Relaxed point defects in AgZnInTe3 (Cm)

Each is one defect in a periodic cell, named by the atoms that it adds and removes. Nearby atoms may have rearranged, and its site needn't be the most stable one. Unless it was free, the lattice is the bulk crystal's, which may come from another functional.

Sb in place of one Te atom (Ag16In16SbTe47Zn16, charge -1), relaxed in r2SCAN+rVV10:
96
Lattice="5.4581 8.8944 -11.5059 -5.4581 8.8944 11.5059 12.095 8.8944 5.7173" pbc="T T T"
Te 8.931 11.123 -8.277
In 6.167 10.971 -7.675
Te 5.535 13.323 -6.146
Te 12.925 15.569 -6.132
Sb 5.405 8.896 -6.029
Ag 2.736 8.9 -5.752
Ag 2.779 13.336 -5.756
Ag 10.164 15.559 -5.778
Te 9.406 13.333 -4.343
Zn 6.83 8.894 -3.891
Zn 6.846 13.331 -3.831
Zn 14.303 15.574 -3.84
Te 6.241 6.669 -2.493
Te 6.237 11.117 -2.494
Te 13.637 13.348 -2.529
Te 6.222 15.564 -2.515
Te 13.618 17.789 -2.532
In 3.491 6.67 -2.001
In 3.488 11.123 -1.999
In 10.885 13.341 -2.012
In 3.472 15.57 -1.984
In 10.874 17.79 -2.019
Te 2.795 4.454 -0.373
Te 2.797 8.896 -0.378
Te 10.21 11.115 -0.39
Te 2.794 13.341 -0.372
Te 10.204 15.566 -0.391
Te 2.788 17.789 -0.362
Te 10.201 20.012 -0.388
Ag 0.035 4.454 -0.004
Ag 0.034 8.894 -0.002
Ag 7.449 11.12 -0.01
Ag 0.035 13.344 -0.001
Ag 7.443 15.563 -0.027
Ag 0.019 17.79 0.014
Ag 7.438 20.012 -0.023
Te 6.687 8.894 1.42
Te 6.687 13.343 1.415
Te 14.073 15.565 1.401
Te 6.688 17.785 1.408
Te 14.074 20.021 1.402
Zn 4.135 4.432 1.939
Zn 4.133 8.894 1.935
Zn 11.551 11.116 1.916
Zn 4.135 13.358 1.939
Zn 11.536 15.556 1.927
Zn 11.536 20.024 1.929
Zn 4.136 17.787 1.954
Te 3.489 6.668 3.234
Te 10.91 8.894 3.225
Te 3.493 11.121 3.234
Te 10.894 13.333 3.228
Te 3.47 15.56 3.232
Te 10.899 17.789 3.226
Te 10.896 22.247 3.23
In 8.148 17.788 3.748
In 0.739 6.654 3.779
In 8.16 8.894 3.754
In 0.741 11.136 3.775
In 8.148 13.339 3.756
In 0.707 15.712 3.834
In 8.148 22.24 3.756
Te 0.065 8.897 5.374
Te 7.468 11.115 5.371
Te 0.075 13.359 5.36
Te 7.468 15.565 5.372
Te 7.47 20.012 5.37
Ag 4.708 11.124 5.727
Ag 4.698 15.573 5.719
Ag 4.701 20.004 5.715
Ag -2.692 8.899 5.754
Ag -2.681 13.354 5.752
Te 11.373 15.569 7.149
Te 11.373 20.011 7.146
Te 3.941 8.894 7.153
Te 11.388 11.139 7.15
Te 3.949 13.347 7.165
Te 3.951 17.79 7.171
Te 11.388 24.445 7.154
Zn 1.395 8.895 7.684
Zn 8.846 11.109 7.663
Zn 1.388 13.35 7.675
Zn 8.825 15.561 7.671
Zn 8.825 20.018 7.67
Te 0.761 11.12 8.993
Te 8.181 13.334 8.976
Te 8.191 17.789 8.977
In -1.987 11.115 9.525
In 5.429 13.341 9.495
In 5.436 17.789 9.486
Te 4.753 15.567 11.115
Ag 1.992 15.563 11.498
Te 1.229 13.34 12.923
Te 8.642 15.563 12.897
Te 8.642 20.02 12.9
Zn 6.094 15.568 13.42

Sb in place of one Te atom (Ag16In16SbTe47Zn16, atomic moments summing to 0.7 μB), relaxed in r2SCAN+rVV10:
96
Lattice="5.4581 8.8944 -11.5059 -5.4581 8.8944 11.5059 12.095 8.8944 5.7173" pbc="T T T"
Te 8.938 11.123 -8.262
In 6.166 11.008 -7.664
Te 5.537 13.342 -6.126
Te 12.933 15.568 -6.127
Sb 5.428 8.9 -6.019
Ag 10.173 15.563 -5.771
Ag 2.729 8.895 -5.728
Ag 2.783 13.346 -5.744
Te 9.418 13.337 -4.335
Zn 6.803 8.897 -3.797
Zn 6.86 13.347 -3.818
Zn 14.309 15.562 -3.834
Te 6.238 6.655 -2.468
Te 6.236 11.138 -2.465
Te 13.645 13.344 -2.517
Te 6.229 15.571 -2.501
Te 13.656 17.788 -2.522
In 3.486 6.668 -1.969
In 3.484 11.125 -1.966
In 10.892 13.339 -2.001
In 3.476 15.572 -1.978
In 10.891 17.789 -1.994
Te 2.793 4.448 -0.362
Te 2.795 8.895 -0.358
Te 10.208 11.113 -0.38
Te 2.792 13.347 -0.36
Te 10.209 15.564 -0.378
Te 2.79 17.791 -0.36
Te 10.21 20.013 -0.377
Ag 0.036 4.452 0.007
Ag 0.036 8.894 0.011
Ag 7.455 11.122 0.021
Ag 0.036 13.341 0.007
Ag 7.45 15.562 -0.014
Ag 0.023 17.788 0.023
Ag 7.449 20.015 -0.014
Te 6.691 8.893 1.43
Te 6.685 13.349 1.43
Te 14.099 15.554 1.411
Te 6.694 17.788 1.413
Te 14.098 20.026 1.412
Zn 4.132 4.438 1.948
Zn 4.137 8.896 1.948
Zn 11.557 11.112 1.925
Zn 11.541 15.56 1.936
Zn 11.541 20.016 1.937
Zn 4.129 13.357 1.95
Zn 4.136 17.79 1.955
Te 3.495 6.672 3.245
Te 10.917 8.894 3.237
Te 3.495 11.121 3.244
Te 10.907 13.335 3.233
Te 3.473 15.567 3.245
Te 10.909 17.788 3.239
Te 10.909 22.242 3.234
In 0.744 6.665 3.783
In 8.168 8.895 3.766
In 0.744 11.128 3.781
In 8.156 13.34 3.766
In 0.703 15.682 3.845
In 8.15 17.787 3.758
In 8.158 22.239 3.765
Te 0.068 8.898 5.387
Te 7.475 11.115 5.379
Te 0.08 13.343 5.38
Te 7.47 15.565 5.381
Te 7.475 20.012 5.378
Ag 4.716 11.122 5.733
Ag 4.707 15.575 5.73
Ag 4.715 20.005 5.728
Ag -2.69 8.897 5.752
Ag -2.673 13.341 5.76
Te 3.964 8.896 7.169
Te 11.394 11.136 7.156
Te 3.96 13.345 7.171
Te 11.376 15.57 7.155
Te 3.915 17.791 7.163
Te 11.375 20.01 7.153
Te 11.393 24.442 7.158
Zn 1.408 8.896 7.693
Zn 8.852 11.12 7.672
Zn 1.402 13.339 7.688
Zn 8.828 15.563 7.68
Zn 8.828 20.014 7.68
Te 0.771 11.116 9.004
Te 8.188 13.338 8.989
Te 8.175 17.788 8.981
In -1.98 11.115 9.529
In 5.435 13.342 9.504
In 5.415 17.788 9.49
Te 4.75 15.568 11.123
Ag 1.999 15.56 11.522
Te 1.23 13.335 12.935
Te 8.645 15.569 12.904
Te 8.648 20.013 12.905
Zn 6.097 15.57 13.43

One Zn vacancy (Ag10In10Te30Zn9), relaxed in r2SCAN+rVV10:
59
Lattice="-5.4581 0 11.5059 15.5991 -11.1179 -17.2768 15.5991 11.1179 -17.2768" pbc="T T T"
Zn 25.181 -2.208 -26.892
Zn 25.182 2.214 -26.893
Te 24.595 0.003 -25.522
Zn 22.484 -2.21 -21.125
Zn 22.485 2.214 -21.126
Te 21.855 0.002 -19.784
In 19.079 0.002 -19.375
In 19.071 -4.438 -19.264
In 19.072 4.443 -19.265
Te 18.414 -6.676 -17.67
Te 18.375 -2.199 -17.676
Te 18.375 2.204 -17.676
Te 18.414 6.68 -17.671
Ag 15.644 -6.689 -17.268
Ag 15.644 6.692 -17.269
Te 14.88 -4.436 -15.866
Te 14.903 0.002 -15.885
Te 14.88 4.441 -15.865
Te 14.902 -8.924 -15.846
Te 14.901 8.925 -15.845
In 16.353 -4.436 -13.506
In 16.374 0.003 -13.531
In 16.354 4.441 -13.505
Te 15.641 -6.66 -11.901
Te 15.631 -2.203 -11.903
Te 15.631 2.208 -11.902
Te 15.641 6.665 -11.9
Ag 12.864 -6.615 -11.513
Ag 12.864 6.621 -11.515
Ag 12.85 -2.016 -11.447
Ag 12.85 2.022 -11.448
Te 12.149 -8.87 -10.106
Te 12.126 -4.369 -10.109
Te 12.127 4.375 -10.109
Te 12.148 8.876 -10.106
Te 11.828 0.003 -9.929
Zn 9.552 -4.401 -9.517
Zn 9.553 4.407 -9.517
Te 8.98 -2.12 -8.4
Te 8.981 2.127 -8.398
Te 8.966 -6.684 -8.268
Te 8.965 6.69 -8.268
Ag 10.088 -2.239 -5.897
Ag 10.089 2.244 -5.895
Zn 6.858 -4.427 -3.829
Zn 6.876 0.002 -3.841
Zn 6.858 4.432 -3.829
Te 6.231 -6.674 -2.53
Te 6.226 -2.212 -2.501
Te 6.225 2.216 -2.501
Te 6.23 6.678 -2.53
In 3.452 -2.128 -1.954
In 3.451 2.131 -1.954
Te 2.977 0.002 -0.224
Ag 0.22 -0.001 -0.021
In 0.854 -2.248 3.761
In 0.854 2.253 3.76
Te 0.093 0.002 5.35
Ag -2.669 0.002 5.775

One In vacancy (Ag10In9Te30Zn10), relaxed in r2SCAN+rVV10:
59
Lattice="-5.4581 0 11.5059 15.5991 -11.1179 -17.2768 15.5991 11.1179 -17.2768" pbc="T T T"
Ag 28.399 0 -28.952
Zn 25.084 -2.239 -26.998
Zn 25.084 2.239 -26.998
Te 24.559 0 -25.583
Zn 22.436 -2.065 -21.014
Zn 22.436 2.065 -21.014
Te 21.5 0 -19.771
In 19.061 -4.312 -19.19
In 19.061 4.312 -19.19
Te 18.494 -1.982 -17.819
Te 18.494 1.982 -17.819
Te 18.393 -6.651 -17.68
Te 18.393 6.651 -17.68
Ag 15.622 -6.676 -17.279
Ag 15.815 -2.239 -17.288
Ag 15.815 2.239 -17.288
Ag 15.622 6.676 -17.279
Te 14.853 -8.905 -15.861
Te 14.888 -4.423 -15.869
Te 14.892 0 -15.9
Te 14.888 4.423 -15.869
Te 14.853 8.905 -15.861
In 16.361 -4.425 -13.504
In 16.351 0 -13.521
In 16.361 4.425 -13.504
Te 15.65 -6.676 -11.913
Te 15.642 -2.211 -11.889
Te 15.642 2.211 -11.889
Te 15.65 6.676 -11.913
Ag 12.851 -6.645 -11.526
Ag 12.851 6.645 -11.526
Ag 12.812 -1.993 -11.443
Ag 12.812 1.993 -11.443
Te 12.119 -8.903 -10.123
Te 12.171 -4.37 -10.109
Te 12.171 4.37 -10.109
Te 12.119 8.903 -10.123
Te 12.309 0 -9.676
Zn 9.597 -4.421 -9.595
Zn 9.748 0 -9.64
Zn 9.597 4.421 -9.595
Te 8.972 -6.668 -8.292
Te 8.987 -2.204 -8.259
Te 8.987 2.204 -8.259
Te 8.972 6.668 -8.292
Zn 6.869 0 -3.872
Zn 6.863 -4.454 -3.827
Zn 6.863 4.454 -3.827
Te 6.218 -6.69 -2.544
Te 6.245 -2.209 -2.501
Te 6.245 2.209 -2.501
Te 6.218 6.69 -2.544
In 3.477 -2.233 -2.014
In 3.477 2.233 -2.014
Te 2.816 0 -0.381
Ag 0.038 0 -0.035
In 0.774 -2.219 3.739
In 0.774 2.219 3.739
Te 0.016 0 5.351
